Relaxed structures: Ga(010) on NaF(001) (rock salt structure)

The metal film is strained to fit the substrate, and the learned potential PET-MAD placed it. DFT then relaxed the substrate's upper half and the film's two nearest planes, with the rest of the film rigid.

The strained film alone (60 Ga atoms), relaxed in r2SCAN+rVV10:
60
Lattice="3.2319 9.6958 0 -9.6958 3.2319 0 0 0 30.2906" pbc="T T F"
Ga -6.785 3.456 15.224
Ga -5.706 6.004 15.336
Ga -0.477 2.054 15.546
Ga -2.317 4.151 15.543
Ga -2.937 8.665 15.457
Ga -6.346 10.452 15.501
Ga -1.994 11.2 16.271
Ga -1.297 6.506 16.433
Ga -7.279 7.941 16.424
Ga 1.727 9.422 16.506
Ga -4.725 3.919 17.108
Ga -7.795 5.473 17.09
Ga 1.131 6.874 17.145
Ga -0.738 9.062 17.149
Ga -2.769 2.003 17.163
Ga -8.822 3.168 17.241
Ga -0.057 4.204 17.176
Ga -3.641 6.199 17.238
Ga -4.266 10.744 17.242
Ga -4.952 8.33 17.259
Ga -2.004 1.857 19.569
Ga -5.359 3.686 19.569
Ga -0.834 4.333 19.569
Ga -7.175 5.735 19.569
Ga -2.65 6.382 19.569
Ga 1.875 7.028 19.569
Ga -6.005 8.211 19.569
Ga -1.48 8.858 19.569
Ga 3.045 9.504 19.569
Ga -3.296 10.907 19.569
Ga -4.266 1.534 20.994
Ga 0.259 2.18 20.994
Ga -7.621 3.363 20.994
Ga -3.096 4.01 20.994
Ga 1.429 4.656 20.994
Ga -4.912 6.059 20.994
Ga -0.388 6.705 20.994
Ga -3.743 8.534 20.994
Ga 0.782 9.181 20.994
Ga -5.559 10.583 20.994
Ga -0.511 2.07 23.351
Ga -6.851 3.473 23.351
Ga -2.327 4.12 23.351
Ga -5.682 5.949 23.351
Ga -1.157 6.595 23.351
Ga -7.498 7.998 23.351
Ga -2.973 8.644 23.351
Ga 1.552 9.291 23.351
Ga -6.328 10.473 23.351
Ga -1.803 11.12 23.351
Ga -2.773 1.747 24.776
Ga -9.114 3.15 24.776
Ga -4.589 3.796 24.776
Ga -0.064 4.443 24.776
Ga -7.944 5.626 24.776
Ga -3.419 6.272 24.776
Ga 1.105 6.918 24.776
Ga -5.236 8.321 24.776
Ga -0.711 8.967 24.776
Ga -4.066 10.797 24.776

The substrate's slab alone (40 F and 40 Na atoms), relaxed in r2SCAN+rVV10:
80
Lattice="3.2319 9.6958 0 -9.6958 3.2319 0 0 0 30.2906" pbc="T T F"
F -1.614 1.613 5.5
Na -6.463 3.228 5.533
Na -3.231 3.228 5.533
Na 0.001 3.228 5.533
F -8.078 4.845 5.5
F -4.846 4.845 5.5
F -1.614 4.845 5.5
Na -6.463 6.46 5.533
Na -3.231 6.46 5.533
Na 0.001 6.46 5.533
F -8.078 8.077 5.5
F -4.846 8.077 5.5
F -1.614 8.077 5.5
F 1.618 8.077 5.5
Na -6.463 9.692 5.533
Na -3.231 9.692 5.533
Na 0.001 9.692 5.533
F -4.846 11.309 5.5
F -1.614 11.309 5.5
Na -6.463 12.924 5.533
F 0 0 7.819
Na -4.848 1.616 7.819
Na -1.616 1.616 7.819
F -6.464 3.232 7.819
F -3.232 3.232 7.819
F 0 3.232 7.819
Na -8.08 4.848 7.819
Na -4.848 4.848 7.819
Na -1.616 4.848 7.819
Na 1.616 4.848 7.819
F -6.464 6.464 7.819
F -3.232 6.464 7.819
F 0 6.464 7.819
Na -4.848 8.08 7.819
Na -1.616 8.08 7.819
Na 1.616 8.08 7.819
F -6.464 9.696 7.819
F -3.232 9.696 7.819
F 0 9.696 7.819
Na -4.848 11.312 7.819
Na 0 0 10.105
F -4.848 1.616 10.105
F -1.616 1.616 10.105
Na -6.464 3.232 10.105
Na -3.232 3.232 10.105
Na 0 3.232 10.105
F -8.08 4.848 10.105
F -4.848 4.848 10.105
F -1.616 4.848 10.105
F 1.616 4.848 10.105
Na -6.464 6.464 10.105
Na -3.232 6.464 10.105
Na 0 6.464 10.105
F -4.848 8.08 10.105
F -1.616 8.08 10.105
F 1.616 8.08 10.105
Na -6.464 9.696 10.105
Na -3.232 9.696 10.105
Na 0 9.696 10.105
F -4.848 11.312 10.105
F 0 0.001 12.426
Na -4.848 1.617 12.388
Na -1.616 1.617 12.388
F -6.464 3.233 12.426
F -3.232 3.233 12.426
F 0 3.233 12.426
Na -8.08 4.849 12.388
Na -4.848 4.849 12.388
Na -1.616 4.849 12.388
Na 1.616 4.849 12.388
F -6.464 6.465 12.426
F -3.232 6.465 12.426
F 0 6.465 12.426
Na -4.848 8.081 12.388
Na -1.616 8.081 12.388
Na 1.616 8.081 12.388
F -6.464 9.697 12.426
F -3.232 9.697 12.426
F 0 9.697 12.426
Na -4.848 11.313 12.388

The strained film alone (60 Ga atoms), relaxed in r2SCAN+rVV10:
60
Lattice="3.2319 9.6958 0 -9.6958 3.2319 0 0 0 30.2906" pbc="T T F"
Ga -0.628 2.101 14.679
Ga -6.762 3.532 14.699
Ga -2.238 4.178 14.699
Ga -5.799 5.979 14.679
Ga -1.275 6.625 14.679
Ga -7.409 8.057 14.699
Ga -2.884 8.703 14.699
Ga 1.641 9.349 14.699
Ga -6.446 10.504 14.679
Ga -1.921 11.15 14.679
Ga -2.883 1.775 16.074
Ga -9.037 3.203 16.081
Ga -4.512 3.849 16.081
Ga 0.013 4.495 16.081
Ga -8.054 5.653 16.074
Ga -3.53 6.299 16.074
Ga 0.995 6.946 16.074
Ga -5.158 8.374 16.081
Ga -0.634 9.02 16.081
Ga -4.176 10.824 16.074
Ga -2.024 1.905 18.456
Ga -5.379 3.734 18.456
Ga -0.854 4.381 18.456
Ga -7.195 5.783 18.456
Ga -2.67 6.43 18.456
Ga 1.854 7.076 18.456
Ga -6.025 8.259 18.456
Ga -1.501 8.905 18.456
Ga 3.024 9.552 18.456
Ga -3.317 10.955 18.456
Ga -4.286 1.582 19.881
Ga 0.238 2.228 19.881
Ga -7.641 3.411 19.881
Ga -3.117 4.058 19.881
Ga 1.408 4.704 19.881
Ga -4.933 6.107 19.881
Ga -0.408 6.753 19.881
Ga -3.763 8.582 19.881
Ga 0.762 9.229 19.881
Ga -5.579 10.631 19.881
Ga -0.531 2.118 22.238
Ga -6.872 3.521 22.238
Ga -2.347 4.167 22.238
Ga -5.702 5.997 22.238
Ga -1.177 6.643 22.238
Ga -7.518 8.046 22.238
Ga -2.994 8.692 22.238
Ga 1.531 9.339 22.238
Ga -6.349 10.521 22.238
Ga -1.824 11.168 22.238
Ga -2.793 1.795 23.663
Ga -9.134 3.198 23.663
Ga -4.61 3.844 23.663
Ga -0.085 4.491 23.663
Ga -7.965 5.674 23.663
Ga -3.44 6.32 23.663
Ga 1.085 6.966 23.663
Ga -5.256 8.369 23.663
Ga -0.731 9.015 23.663
Ga -4.086 10.845 23.663
